Relaxed structures from a DFT study of these cases:
- a Ga vacancy with added H near the interface of amorphous SiO2 on amorphous InGaZnO4 (model 2)
- a Ga vacancy near the interface of amorphous SiO2 on amorphous InGaZnO4 (model 2)

They can include metastable forms and reference structures, such as a clean host or a free molecule. Learned potentials proposed many of the starting structures, and made any amorphous part.

A periodic cell (Ga19HIn20O150Si35Zn20, net moment 2 μB), relaxed in r2SCAN:
245
Lattice="11 0 0 0 11 0 0 0 26.7144" pbc="T T T"
In 8.365 5.757 0.095
In 10.978 9.038 0.107
O 3.486 9.091 0.124
Zn 9.004 1.165 0.249
O 6.967 1.439 0.163
O 7.221 3.942 0.563
Zn 10.706 3.522 0.66
O 6.684 6.905 0.743
O 6.795 9.48 0.936
Zn 5.879 0.161 0.987
Ga 2.528 10.538 1.127
O 9.713 10.561 1.063
Zn 2.654 7.59 1.254
O 9.725 7.836 1.348
O 3.932 6.262 1.708
O 4.218 0.044 1.81
O 9.507 2.401 1.797
Zn 2.347 2.574 1.757
O 1.433 9.191 1.842
O 0.989 4.073 2.074
O 9.05 5.329 2.108
O 1.624 0.869 2.202
In 8.466 9.232 2.32
Zn 10.685 6.546 2.376
Zn 10.567 0.767 2.466
In 7.877 3.428 2.613
In 5.706 6.65 2.598
O 3.546 3.357 2.972
O 1.465 6.847 2.965
In 2.818 5.262 3.224
O 6.58 2.003 3.398
O 7.45 7.639 3.474
Ga 4.544 10.27 3.481
O 8.938 10.849 3.612
O 6.725 5.063 3.659
Ga 1.587 8.6 3.671
O 3.492 8.786 3.748
O 6.35 10.185 3.773
In 0.052 3.639 3.881
Ga 8.462 5.968 3.861
Zn 4.793 2.423 4.068
Zn 1.902 0.872 4.319
O 0.125 1.646 4.271
O 9.104 4.031 4.43
O 4.421 6.277 4.424
O 10.046 6.71 4.431
O 3.846 0.636 4.508
Ga 7.297 0.675 4.49
O 0.827 10.031 4.641
O 1.537 4.655 5.125
Zn 6.839 8.661 5.137
Zn 10.08 0.103 5.194
Ga 5.696 5.147 5.349
Ga 3.692 7.73 5.476
O 1.758 7.815 5.565
O 8.622 1.282 5.731
O 4.525 3.666 5.652
O 5.008 9.015 6.012
In 0.189 6.329 6.149
O 6.634 6.721 6.115
O 8.233 9.582 6.124
O 6.165 1.044 6.187
Ga 2.748 3.655 6.248
O 2.358 1.832 6.27
O 6.984 4.199 6.429
In 4.286 0.104 6.531
In 8.992 3.234 6.482
Ga 1.066 9.487 6.494
O 10.988 0.023 6.934
O 3.941 6.663 7.023
O 9.485 5.272 7.084
Ga 7.7 5.773 7.333
O 2.648 9.972 7.282
Zn 7.702 0.375 7.386
Zn 6.015 2.76 7.366
O 10.865 2.983 7.436
O 10.792 8.363 7.423
Ga 0.958 1.5 7.47
Zn 5.566 7.69 7.505
Ga 8.968 8.832 7.597
O 2.723 4.229 7.981
O 0.955 6.11 8.134
O 7.909 2.268 8.176
Ga 2.883 6.103 8.408
O 8.196 7.355 8.364
O 4.826 0.239 8.537
Zn 0.102 4.427 8.748
O 8.273 10.094 8.816
O 1.759 1.488 9.134
O 5.152 3.075 9.095
O 7.089 5.233 9.057
In 3.612 9.564 9.137
Ga 0.558 7.822 9.19
O 5.392 8.437 9.184
O 2.438 7.776 9.389
Zn 2.979 3.11 9.521
Ga 8.658 6.114 9.837
Ga 8.522 2.684 9.864
O 4.096 5.792 9.854
Ga 5.58 4.674 9.966
O 0.363 9.557 10.042
Zn 9.71 10.555 10.083
O 9.886 1.471 10.172
O 9.368 4.358 10.18
O 10.303 7.001 10.245
In 5.216 1.23 10.326
In 6.993 8.895 10.366
Ga 0.604 1.995 10.478
O 0.965 3.803 10.492
O 3.484 10.553 10.977
O 7.262 2.089 11.11
O 3.801 2.511 11.213
O 7.879 7.093 11.205
Ga 3.776 6.9 11.338
O 6.046 10.561 11.346
O 8.666 9.711 11.584
In 1.57 10.065 11.644
Zn 10.784 4.734 11.748
O 5.894 4.775 11.774
H 3.215 2.11 11.867
O 1.021 1.123 12.036
O 5.325 7.805 12.016
In 9.682 7.931 12.235
O 2.704 8.235 12.171
O 2.89 5.639 12.382
In 7.54 0.353 12.54
Zn 6.863 3.368 12.645
In 4.411 9.631 12.737
O 10.8 6.278 12.825
In 6.766 6.381 12.846
Zn 1.534 6.928 13.159
O 0.323 9.071 13.233
O 8.055 4.703 13.537
O 6.216 1.853 13.586
O 10.365 3.512 13.551
O 2.5 10.443 13.721
O 9.098 0.701 13.793
In 0.744 1.999 13.841
O 8.258 7.545 13.871
O 2.802 3.034 14.116
O 5.731 10.454 14.141
In 3.573 5.008 14.159
Si 1.202 9.8 14.415
Si 9.194 4.111 14.545
O 5.38 6.152 14.463
Si 5.667 0.937 14.82
O 0.247 0.034 14.962
O 2.237 6.416 15.086
Si 9.588 10.966 15.122
O 8.998 9.502 15.34
O 4.205 1.346 15.352
O 8.382 2.999 15.413
Si 8.22 8.096 15.387
O 4.079 8.184 15.604
O 1.466 2.538 15.698
O 9.857 5.04 15.725
Si 5.358 7.19 15.734
O 1.491 8.853 15.676
Si 3.143 2.49 15.825
O 6.652 8.124 15.817
Si 2.568 7.699 16.021
O 6.706 1.084 16.076
O 3.981 3.991 16.09
O 9.302 0.799 16.466
Si 8.072 1.846 16.493
O 8.931 7.261 16.557
O 5.158 6.203 17.006
Si 9.433 5.829 17.085
O 2.995 2.066 17.42
Si 4.702 4.7 17.403
O 2.561 7.503 17.611
O 5.965 3.841 17.857
O 8.264 5.061 17.903
O 8.063 2.419 18.002
O 10.599 6.124 18.171
O 0.71 0.811 18.331
Si 7.445 3.814 18.517
Si 2.002 1.809 18.638
O 3.67 4.773 18.622
O 1.377 3.177 19.246
Si 2.607 7.898 19.177
O 9.903 9.783 19.249
O 3.033 9.431 19.443
Si 10.873 0.083 19.525
O 2.96 1.081 19.736
Si 10.891 6.532 19.721
O 1.162 7.523 19.776
O 3.678 7.005 19.973
O 7.403 3.844 20.132
Si 3.828 5.413 20.109
O 9.938 1.147 20.337
O 9.725 7.427 20.431
Si 2.618 10.66 20.422
O 0.158 5.143 20.535
Si 1.285 3.97 20.649
Si 9.335 8.994 20.596
O 1.02 10.584 20.57
O 5.286 5.211 20.705
O 2.69 4.706 21.004
O 7.743 9.05 20.969
Si 6.514 4.425 21.364
Si 9.428 0.593 21.781
O 1.035 2.851 21.795
O 9.877 9.986 21.824
O 7.806 0.535 21.894
O 3.266 10.635 21.879
Si 7.269 10.013 22.217
O 5.879 3.235 22.259
O 7.354 5.457 22.254
O 5.677 9.881 22.307
O 10.063 1.523 22.935
Si 4.42 10.628 22.985
Si 0.486 2.265 23.187
O 4.923 1.09 23.448
O 9.611 4.966 23.43
O 8.827 7.39 23.394
Si 8.257 5.867 23.529
Si 5.32 2.635 23.633
O 7.864 9.728 23.709
O 1.384 1.213 24.057
O 3.952 3.355 24.198
O 0.487 3.481 24.24
O 0.923 6.012 24.318
O 3.84 9.874 24.286
Si 8.871 8.658 24.402
Si 10.772 4.885 24.524
O 6.467 2.85 24.773
O 3.214 7.339 24.836
O 7.534 5.634 24.927
O 10.301 9.173 24.882
Si 2.045 6.376 25.426
Si 3.977 8.68 25.358
O 5.568 8.38 25.471
Si 1.184 1.28 25.679
Si 3.452 3.519 25.728
O 8.147 8.182 25.807
O 2.744 4.955 25.935
O 10.217 4.898 26.073
O 10.762 1.845 26.216
O 2.364 2.368 26.279
O 1.492 10.825 26.306
Si 6.355 2.905 26.391
O 1.292 7.152 26.629
Si 6.725 8.261 26.563
O 4.748 3.167 26.684

A periodic cell (Ga19HIn20O150Si35Zn20, charge +3, net moment 1 μB), relaxed in r2SCAN:
245
Lattice="11 0 0 0 11 0 0 0 26.7144" pbc="T T T"
O 4.713 3.225 0.001
In 8.319 5.818 0.027
In 0.003 9.098 0.08
O 3.466 9.17 0.059
Zn 9.005 1.264 0.228
O 6.966 1.521 0.232
Zn 10.728 3.603 0.57
O 7.192 4.017 0.577
O 6.621 6.954 0.725
Zn 5.832 0.196 0.905
O 6.768 9.533 0.9
Ga 2.524 10.576 1.101
O 9.734 10.671 1.083
Zn 2.673 7.641 1.189
O 9.729 7.979 1.362
Zn 2.363 2.579 1.701
O 3.917 6.293 1.685
O 4.202 0.104 1.81
O 9.567 2.494 1.82
O 1.47 9.22 1.835
O 1.05 4.121 1.965
O 9.06 5.443 2.051
O 1.594 0.898 2.213
Zn 10.682 6.66 2.342
In 8.404 9.303 2.297
Zn 10.528 0.781 2.513
In 7.877 3.495 2.568
In 5.687 6.683 2.587
O 1.453 6.881 2.965
O 3.439 3.32 3.075
In 2.794 5.283 3.145
O 6.61 2.1 3.465
O 7.421 7.691 3.462
Ga 4.571 10.295 3.457
O 8.968 10.886 3.579
In 0.07 3.64 3.708
O 6.76 5.108 3.655
Ga 1.655 8.635 3.652
O 3.57 8.77 3.723
Ga 8.48 6.059 3.803
O 6.387 10.249 3.775
Zn 4.786 2.404 4.047
O 0.097 1.656 4.23
O 9.167 4.113 4.333
Zn 1.905 0.888 4.359
O 4.422 6.218 4.421
O 10.029 6.811 4.434
O 3.858 0.624 4.548
Ga 7.326 0.743 4.501
O 0.932 10.051 4.665
O 1.495 4.673 5.079
Zn 6.9 8.691 5.128
Zn 10.078 0.031 5.237
Ga 5.748 5.134 5.33
Ga 3.731 7.676 5.459
O 1.822 7.813 5.554
O 8.65 1.338 5.749
O 4.6 3.628 5.696
O 5.079 8.948 5.969
Ga 2.741 3.687 6.133
In 0.26 6.382 6.076
O 8.352 9.568 6.108
O 6.196 0.955 6.235
O 2.222 1.894 6.247
O 6.653 6.661 6.156
In 9.062 3.286 6.275
O 7.095 4.15 6.447
Ga 1.134 9.486 6.507
In 4.388 10.939 6.506
O 0.019 10.972 6.987
O 9.566 5.283 7.061
O 3.961 6.653 7.056
Zn 6.026 2.728 7.213
Zn 7.873 0.325 7.311
O 2.733 9.89 7.321
Ga 7.755 5.753 7.354
O 10.884 8.31 7.435
Ga 0.856 1.517 7.484
Zn 5.572 7.67 7.519
O 10.657 2.907 7.597
Ga 9.071 8.8 7.6
O 2.796 4.112 7.916
O 1.044 6.08 8.151
Ga 2.956 5.964 8.422
O 8.24 7.342 8.36
O 4.501 0.619 8.543
O 7.671 1.977 8.493
Zn 10.908 4.569 8.566
Zn 3.438 2.426 8.73
O 8.392 10.068 8.814
O 5.496 8.775 9.002
O 1.779 1.539 9.116
O 5.24 3.112 9.135
O 7.21 5.181 9.103
Ga 0.647 7.783 9.237
In 3.594 9.636 9.223
O 2.535 7.683 9.571
In 6.063 1.259 9.839
Ga 8.739 2.678 9.867
O 4.178 5.787 9.865
Ga 8.71 6.172 9.863
Ga 5.657 4.711 10.011
O 0.474 9.547 10.009
O 10.103 1.491 10.14
O 9.548 4.378 10.145
Zn 9.824 10.561 10.07
O 10.338 7.029 10.288
In 7.041 8.922 10.348
Ga 0.809 1.986 10.58
O 1.046 3.785 11.069
O 3.446 10.413 11.098
O 7.554 2.179 11.233
O 7.865 7.116 11.213
O 6.18 10.693 11.182
Ga 3.618 6.909 11.293
H 1.888 4.16 11.426
O 3.984 2.4 11.505
O 8.733 9.745 11.578
In 1.539 9.95 11.738
O 5.934 4.738 11.823
O 5.245 7.825 11.92
Zn 10.537 4.739 11.95
O 1.038 1.022 12.102
In 9.653 7.972 12.312
O 2.832 5.466 12.36
O 2.618 8.111 12.364
O 3.764 1.749 12.498
In 7.609 0.351 12.569
Zn 6.996 3.405 12.721
In 6.694 6.435 12.847
In 4.353 9.571 12.824
O 10.689 6.308 12.959
Zn 1.449 6.837 13.267
O 0.259 9.158 13.326
O 6.334 1.869 13.629
O 8.099 4.794 13.594
O 10.326 3.508 13.689
O 9.218 0.712 13.805
O 2.537 10.386 13.842
In 0.61 1.931 13.859
O 8.151 7.651 13.866
O 5.78 10.475 14.071
In 3.497 5.02 14.216
O 5.294 6.213 14.448
O 2.347 3.017 14.519
Si 1.207 9.797 14.508
Si 9.156 4.156 14.667
Si 5.758 0.929 14.821
O 0.31 0.095 15.078
O 2.192 6.374 15.16
Si 9.618 10.986 15.179
O 4.29 1.382 15.357
Si 8.157 8.149 15.408
O 8.985 9.539 15.387
O 8.285 3.051 15.475
O 4.003 8.187 15.652
O 1.405 8.802 15.745
Si 3.249 2.511 15.789
O 9.869 5.038 15.835
Si 5.311 7.229 15.751
O 6.583 8.193 15.82
O 6.743 1.024 16.111
O 4.085 3.95 16.078
Si 2.508 7.673 16.1
O 9.33 0.873 16.475
O 8.845 7.254 16.538
Si 8.063 1.866 16.551
O 2.315 2.1 17.001
O 5.178 6.206 17
Si 9.4 5.877 17.157
Si 4.755 4.713 17.426
O 2.514 7.464 17.677
O 5.988 3.835 17.897
O 8.255 5.08 17.971
O 8.068 2.418 18.057
O 10.559 6.23 18.218
O 0.447 0.788 18.284
Si 1.725 1.786 18.48
Si 7.463 3.817 18.585
O 3.643 4.738 18.567
O 1.251 3.16 19.176
Si 2.572 7.878 19.247
O 9.819 9.738 19.317
O 2.874 1.038 19.35
O 3.032 9.403 19.485
Si 10.749 0.061 19.562
Si 10.855 6.558 19.791
O 1.127 7.546 19.862
O 3.636 6.942 19.997
Si 3.787 5.349 20.085
O 7.426 3.832 20.19
Si 2.595 10.736 20.299
O 9.839 1.132 20.382
O 0.121 5.13 20.532
O 9.686 7.409 20.536
O 1.003 10.656 20.521
Si 1.215 3.929 20.607
O 5.253 5.128 20.645
Si 9.277 8.971 20.685
O 2.651 4.606 20.942
O 7.687 9.031 21.041
Si 6.494 4.434 21.379
O 0.967 2.8 21.74
O 3.29 10.925 21.731
Si 9.358 0.591 21.838
O 7.739 0.533 21.948
O 9.84 9.991 21.883
O 7.287 5.536 22.228
Si 7.182 10.018 22.25
O 5.885 3.252 22.297
O 5.588 9.907 22.28
Si 4.35 10.71 22.92
O 10.008 1.533 22.976
Si 0.438 2.278 23.165
O 9.563 5.003 23.382
O 8.823 7.428 23.411
O 4.909 1.108 23.511
Si 8.214 5.912 23.495
Si 5.309 2.656 23.659
O 7.756 9.729 23.753
O 1.359 1.25 24.047
O 3.942 3.393 24.209
O 0.462 3.529 24.183
O 3.709 9.883 24.158
O 0.887 6.063 24.288
Si 8.815 8.697 24.413
Si 10.736 4.931 24.462
O 6.446 2.876 24.81
O 3.196 7.363 24.828
O 7.474 5.659 24.885
O 10.22 9.278 24.908
Si 3.933 8.742 25.277
Si 2.01 6.413 25.397
O 5.535 8.482 25.423
Si 1.157 1.323 25.659
Si 3.428 3.567 25.725
O 8.117 8.169 25.821
O 2.691 4.989 25.93
O 10.175 4.955 26.017
O 10.741 1.91 26.192
O 2.349 2.394 26.281
O 1.444 10.872 26.314
Si 6.323 2.965 26.416
Si 6.671 8.303 26.531
O 1.267 7.206 26.609

A periodic cell (Ga19HIn20O150Si35Zn20, charge +1, net moment 1 μB), relaxed in r2SCAN:
245
Lattice="11 0 0 0 11 0 0 0 26.7144" pbc="T T T"
In 8.354 5.868 0.075
In 10.951 9.115 0.077
O 3.449 9.171 0.052
Zn 9.007 1.254 0.245
O 6.964 1.538 0.215
Zn 10.722 3.605 0.585
O 7.194 4.043 0.565
O 6.614 6.971 0.712
Zn 5.847 0.227 0.941
O 6.751 9.548 0.901
O 9.702 10.641 1.029
Ga 2.498 10.598 1.094
Zn 2.64 7.657 1.188
O 9.686 7.923 1.316
Zn 2.379 2.594 1.726
O 3.904 6.327 1.666
O 4.187 0.12 1.772
O 9.549 2.513 1.804
O 1.437 9.231 1.811
O 1.043 4.135 1.974
O 9.036 5.433 2.075
O 1.594 0.92 2.181
In 8.43 9.335 2.279
Zn 10.655 6.675 2.369
Zn 10.535 0.799 2.467
In 7.864 3.511 2.569
In 5.672 6.709 2.58
O 3.519 3.397 2.993
O 1.436 6.901 2.965
In 2.788 5.311 3.143
O 6.598 2.104 3.434
O 7.404 7.72 3.445
Ga 4.516 10.342 3.439
Ga 1.629 8.657 3.64
O 8.889 10.899 3.6
In 0.05 3.659 3.716
O 6.728 5.13 3.666
O 3.531 8.812 3.711
Ga 8.438 6.08 3.816
O 6.311 10.271 3.771
Zn 4.791 2.462 4.054
Zn 1.867 0.907 4.307
O 0.099 1.709 4.276
O 9.141 4.138 4.334
O 4.406 6.281 4.393
O 10 6.832 4.427
O 3.811 0.697 4.493
Ga 7.317 0.738 4.477
O 0.889 10.068 4.622
O 1.483 4.702 5.074
Zn 6.824 8.735 5.095
Zn 10.067 0.154 5.185
Ga 5.693 5.183 5.35
Ga 3.708 7.718 5.46
O 1.803 7.838 5.559
O 4.551 3.684 5.672
O 8.594 1.373 5.772
O 5.013 9.005 5.996
In 0.226 6.401 6.07
O 6.649 6.705 6.13
O 8.194 9.615 6.147
O 6.14 1.034 6.204
Ga 2.72 3.737 6.168
O 2.256 1.934 6.295
In 9.008 3.313 6.264
In 4.321 0.074 6.47
O 7.036 4.183 6.474
Ga 1.084 9.523 6.468
O 10.972 0.002 6.958
O 4.006 6.603 7.001
O 9.498 5.298 7.051
O 2.67 10.044 7.223
Zn 7.776 0.365 7.321
Zn 6.017 2.749 7.293
Ga 7.706 5.788 7.361
O 10.812 8.332 7.36
Ga 0.84 1.531 7.456
Zn 5.563 7.71 7.499
O 10.608 2.901 7.579
Ga 9.019 8.839 7.555
O 2.768 4.191 7.944
O 0.94 6.052 8.112
Ga 2.899 6.07 8.387
O 8.209 7.387 8.367
O 4.491 0.658 8.544
Zn 10.828 4.559 8.533
O 7.559 1.961 8.573
Zn 3.391 2.492 8.77
O 8.403 10.106 8.81
O 5.501 8.749 9.034
O 1.744 1.571 9.101
O 5.179 3.217 9.125
O 7.145 5.25 9.118
O 2.434 7.817 9.112
In 3.577 9.623 9.074
Ga 0.576 7.818 9.163
Ga 8.68 2.661 9.884
O 4.09 5.909 9.913
Ga 8.656 6.202 9.875
In 5.857 1.349 10.035
Ga 5.568 4.8 10.013
O 0.425 9.566 9.953
O 9.494 4.381 10.142
Zn 9.834 10.608 10.06
O 10.078 1.526 10.187
In 7.136 9.002 10.249
O 10.293 7.052 10.274
Ga 0.822 1.912 10.608
O 3.399 10.248 10.977
O 7.808 7.183 11.219
O 7.54 2.185 11.296
O 1.031 3.664 11.25
O 6.21 10.65 11.262
O 4.298 2.06 11.452
H 1.891 4.041 11.548
Ga 3.648 6.84 11.482
O 8.774 9.778 11.585
In 1.538 9.794 11.688
O 5.925 4.834 11.821
Zn 10.466 4.684 11.929
O 2.16 7.788 11.929
O 1.031 0.882 12.093
O 5.08 7.86 12.19
In 9.666 7.966 12.293
O 4.002 1.351 12.524
O 2.9 5.35 12.476
In 7.693 0.385 12.604
Zn 6.933 3.46 12.714
In 4.571 9.956 12.656
In 6.673 6.515 12.884
O 10.572 6.23 12.976
Zn 1.379 6.631 13.249
O 0.234 9.104 13.355
O 8.093 4.8 13.621
O 6.465 1.94 13.748
O 10.348 3.492 13.711
O 2.617 10.127 13.739
O 9.33 0.726 13.819
In 0.665 1.923 13.784
O 8.164 7.698 13.887
O 5.991 10.514 14.129
In 3.575 4.947 14.3
O 5.365 6.146 14.546
Si 1.259 9.712 14.471
O 2.395 2.945 14.566
Si 9.182 4.173 14.664
Si 5.892 0.958 14.891
O 0.425 0.054 15.058
O 2.22 6.332 15.159
Si 9.731 10.988 15.184
O 4.384 1.31 15.416
Si 8.187 8.184 15.429
O 9.01 9.581 15.429
O 8.351 3.082 15.533
Si 3.314 2.428 15.805
O 9.901 5.07 15.829
Si 5.36 7.184 15.824
O 4.042 8.117 15.769
O 1.445 8.766 15.755
O 6.621 8.169 15.887
O 4.157 3.871 16.12
Si 2.526 7.621 16.114
O 6.843 1.048 16.213
O 9.46 0.903 16.473
Si 8.184 1.883 16.59
O 8.903 7.292 16.555
O 2.392 2.032 17.033
Si 9.433 5.898 17.149
O 5.245 6.147 17.076
Si 4.824 4.644 17.459
O 2.467 7.393 17.698
O 6.059 3.771 17.942
O 8.284 5.109 17.978
O 8.213 2.442 18.102
O 10.593 6.227 18.224
O 0.496 0.734 18.292
Si 1.767 1.739 18.49
Si 7.545 3.82 18.608
O 3.691 4.657 18.584
O 1.279 3.118 19.171
Si 2.577 7.829 19.253
O 9.839 9.701 19.313
O 2.901 0.996 19.383
O 3.05 9.353 19.492
Si 10.78 0.017 19.562
Si 10.872 6.531 19.801
O 1.147 7.512 19.916
O 3.655 6.893 19.984
Si 3.811 5.301 20.085
O 7.493 3.854 20.215
Si 2.614 10.686 20.312
O 9.875 1.103 20.365
O 0.131 5.09 20.52
O 9.695 7.38 20.54
O 1.022 10.597 20.528
Si 1.229 3.893 20.599
O 5.277 5.095 20.651
Si 9.286 8.944 20.684
O 2.662 4.574 20.94
O 7.695 9.013 21.027
Si 6.521 4.416 21.394
O 0.972 2.765 21.727
O 3.304 10.889 21.741
Si 9.368 0.575 21.818
O 7.747 0.523 21.891
O 9.847 9.975 21.87
Si 7.194 10.012 22.233
O 5.908 3.212 22.279
O 7.265 5.524 22.271
O 5.602 9.895 22.271
Si 4.367 10.694 22.93
O 9.999 1.526 22.955
Si 0.43 2.27 23.16
O 9.563 5.029 23.381
O 8.779 7.446 23.387
O 4.931 1.095 23.506
Si 8.209 5.924 23.523
Si 5.325 2.647 23.657
O 7.781 9.763 23.731
O 1.351 1.249 24.036
O 0.448 3.536 24.149
O 3.954 3.385 24.185
O 3.714 9.878 24.157
O 0.896 6.059 24.268
Si 8.82 8.709 24.403
Si 10.737 4.938 24.463
O 6.464 2.89 24.795
O 3.196 7.365 24.809
O 7.503 5.679 24.926
O 10.247 9.236 24.864
Si 3.927 8.74 25.286
Si 2.01 6.418 25.387
O 5.53 8.489 25.415
Si 1.158 1.332 25.655
Si 3.434 3.567 25.706
O 8.102 8.214 25.804
O 2.702 4.991 25.896
O 10.186 4.958 26.013
O 10.744 1.926 26.174
O 2.356 2.4 26.249
O 1.444 10.876 26.287
Si 6.338 2.986 26.409
Si 6.663 8.326 26.532
O 1.26 7.203 26.589
O 4.723 3.238 26.684

A periodic cell (Ga19HIn20O150Si35Zn20, charge +2), relaxed in r2SCAN:
245
Lattice="11 0 0 0 11 0 0 0 26.7144" pbc="T T T"
O 3.455 9.181 0.043
In 8.35 5.863 0.062
In 10.96 9.12 0.066
Zn 9.017 1.26 0.247
O 6.971 1.542 0.234
Zn 10.74 3.615 0.582
O 7.205 4.041 0.576
O 6.617 6.968 0.713
Zn 5.849 0.213 0.919
O 6.76 9.54 0.906
O 9.713 10.648 1.029
Ga 2.514 10.594 1.097
Zn 2.665 7.658 1.185
O 9.709 7.934 1.324
Zn 2.397 2.598 1.722
O 3.922 6.331 1.7
O 4.206 0.107 1.79
O 9.584 2.518 1.826
O 1.464 9.227 1.828
O 1.072 4.144 1.97
O 9.062 5.438 2.072
O 1.615 0.919 2.192
Zn 10.691 6.674 2.342
In 8.448 9.339 2.275
Zn 10.559 0.796 2.465
In 7.894 3.515 2.575
In 5.698 6.719 2.592
O 1.454 6.89 2.989
O 3.489 3.365 3.069
In 2.812 5.308 3.166
O 6.632 2.117 3.471
O 7.429 7.719 3.46
Ga 4.556 10.325 3.451
Ga 1.654 8.652 3.647
O 8.932 10.894 3.607
In 0.08 3.647 3.702
O 6.764 5.136 3.665
O 3.562 8.798 3.735
Ga 8.486 6.088 3.808
O 6.354 10.266 3.78
Zn 4.816 2.435 4.058
Zn 1.911 0.894 4.286
O 0.149 1.711 4.309
O 9.187 4.145 4.346
O 4.434 6.263 4.437
O 10.029 6.846 4.449
O 3.851 0.666 4.523
Ga 7.363 0.732 4.473
O 0.944 10.067 4.656
O 1.517 4.677 5.116
Zn 6.868 8.738 5.11
Zn 10.121 0.147 5.189
Ga 5.76 5.17 5.337
Ga 3.731 7.717 5.473
O 1.821 7.832 5.569
O 4.613 3.67 5.71
O 8.636 1.366 5.77
O 5.053 8.995 6.006
In 0.279 6.396 6.067
O 6.166 0.987 6.244
Ga 2.761 3.676 6.169
O 6.654 6.688 6.182
O 8.267 9.584 6.157
O 2.342 1.864 6.346
In 9.094 3.3 6.273
O 7.129 4.183 6.446
In 4.322 0.035 6.509
Ga 1.125 9.514 6.498
O 0.018 10.993 6.983
O 9.598 5.307 7.081
O 3.956 6.684 7.075
Zn 6.046 2.754 7.186
Zn 7.842 0.339 7.303
O 2.717 9.907 7.339
Ga 7.773 5.773 7.36
O 10.889 8.327 7.442
Ga 0.895 1.512 7.489
Zn 5.576 7.713 7.517
O 10.707 2.922 7.587
Ga 9.079 8.818 7.578
O 2.753 4.117 7.958
O 1.071 6.134 8.208
Ga 2.972 5.952 8.419
O 8.263 7.363 8.376
O 7.678 1.988 8.514
Zn 10.948 4.582 8.539
O 4.509 0.577 8.599
Zn 3.436 2.45 8.845
O 8.433 10.081 8.819
O 5.259 3.178 9.027
O 1.787 1.503 9.147
O 7.237 5.199 9.12
O 5.48 8.691 9.091
Ga 0.663 7.816 9.242
In 3.63 9.661 9.216
O 2.564 7.763 9.65
In 6.045 1.338 9.892
Ga 8.757 2.704 9.855
O 4.158 5.79 9.88
Ga 8.733 6.195 9.869
Ga 5.657 4.728 9.978
O 0.523 9.588 9.998
O 10.115 1.516 10.13
O 9.588 4.406 10.142
Zn 9.864 10.592 10.05
O 10.347 7.085 10.317
In 7.136 8.976 10.276
Ga 0.825 1.945 10.607
O 4.163 1.912 11.072
O 6.263 10.686 11.139
O 1.056 3.698 11.213
O 7.848 7.14 11.21
O 3.472 10.377 11.228
O 7.605 2.217 11.255
Ga 3.587 6.928 11.288
H 1.903 4.11 11.506
O 8.809 9.759 11.583
O 5.906 4.728 11.804
In 1.482 9.903 11.789
O 3.754 1.045 11.924
Zn 10.524 4.713 11.957
O 5.163 7.779 12.04
O 0.921 0.928 12.12
In 9.631 7.959 12.323
O 2.792 5.485 12.36
O 2.564 8.116 12.405
In 7.647 0.367 12.527
Zn 6.951 3.391 12.715
In 6.676 6.42 12.824
O 10.65 6.281 12.975
In 4.297 9.443 13.053
Zn 1.411 6.796 13.279
O 0.218 9.122 13.391
O 6.329 1.828 13.615
O 8.069 4.779 13.594
O 10.304 3.492 13.712
O 9.206 0.723 13.83
In 0.588 1.914 13.846
O 8.126 7.639 13.872
O 2.494 10.361 13.907
O 5.764 10.43 14.132
In 3.495 4.987 14.183
O 2.355 2.992 14.475
O 5.305 6.141 14.464
Si 1.158 9.773 14.564
Si 9.125 4.148 14.667
Si 5.746 0.909 14.814
O 0.276 0.077 15.122
O 2.181 6.332 15.167
Si 9.585 10.987 15.2
O 4.274 1.364 15.342
Si 8.13 8.142 15.409
O 8.933 9.545 15.398
O 8.254 3.053 15.49
O 3.988 8.151 15.573
Si 5.297 7.184 15.738
Si 3.235 2.494 15.763
O 9.838 5.038 15.832
O 6.556 8.159 15.829
O 1.383 8.764 15.787
O 6.709 1.034 16.123
O 4.063 3.932 16.077
Si 2.501 7.637 16.091
O 9.293 0.869 16.5
O 8.832 7.262 16.544
Si 8.03 1.868 16.562
O 2.289 2.095 16.971
O 5.127 6.2 17.009
Si 9.38 5.878 17.152
Si 4.724 4.697 17.425
O 2.571 7.452 17.669
O 5.971 3.842 17.901
O 8.236 5.09 17.976
O 8.044 2.424 18.068
O 10.552 6.223 18.203
O 0.444 0.776 18.268
Si 1.72 1.777 18.459
Si 7.446 3.825 18.592
O 3.623 4.72 18.576
O 1.251 3.148 19.166
Si 2.588 7.868 19.241
O 2.877 1.026 19.317
O 9.821 9.732 19.302
O 3.048 9.392 19.481
Si 10.753 0.053 19.551
Si 10.856 6.553 19.774
O 1.13 7.541 19.826
O 3.633 6.927 20.009
Si 3.779 5.332 20.094
O 7.421 3.841 20.195
Si 2.606 10.734 20.284
O 9.851 1.131 20.366
O 0.122 5.125 20.512
O 9.693 7.408 20.522
O 1.013 10.644 20.499
Si 1.207 3.916 20.6
O 5.245 5.112 20.652
Si 9.278 8.969 20.674
O 2.64 4.592 20.947
O 7.689 9.032 21.023
Si 6.487 4.423 21.394
O 0.952 2.787 21.726
O 3.304 10.941 21.71
Si 9.36 0.593 21.823
O 7.74 0.537 21.908
O 9.846 9.994 21.86
Si 7.185 10.024 22.234
O 5.88 3.227 22.291
O 7.267 5.519 22.255
O 5.591 9.914 22.259
Si 4.353 10.71 22.913
O 10 1.534 22.963
Si 0.429 2.281 23.164
O 9.564 5.029 23.381
O 8.775 7.442 23.381
O 4.915 1.101 23.517
Si 8.205 5.92 23.512
Si 5.313 2.651 23.669
O 7.772 9.757 23.73
O 1.355 1.261 24.042
O 3.702 9.873 24.131
O 3.947 3.394 24.204
O 0.453 3.543 24.16
O 0.896 6.068 24.279
Si 8.816 8.704 24.396
Si 10.737 4.945 24.464
O 6.454 2.885 24.809
O 3.2 7.366 24.816
O 7.496 5.671 24.915
O 10.243 9.235 24.859
Si 3.929 8.748 25.272
Si 2.012 6.422 25.395
O 5.533 8.502 25.414
Si 1.162 1.337 25.66
Si 3.435 3.576 25.723
O 8.106 8.203 25.803
O 2.7 4.998 25.919
O 10.187 4.965 26.017
O 10.749 1.934 26.184
O 2.361 2.404 26.268
O 1.445 10.882 26.299
Si 6.338 2.987 26.421
Si 6.667 8.323 26.529
O 1.269 7.21 26.604
O 4.724 3.247 26.707
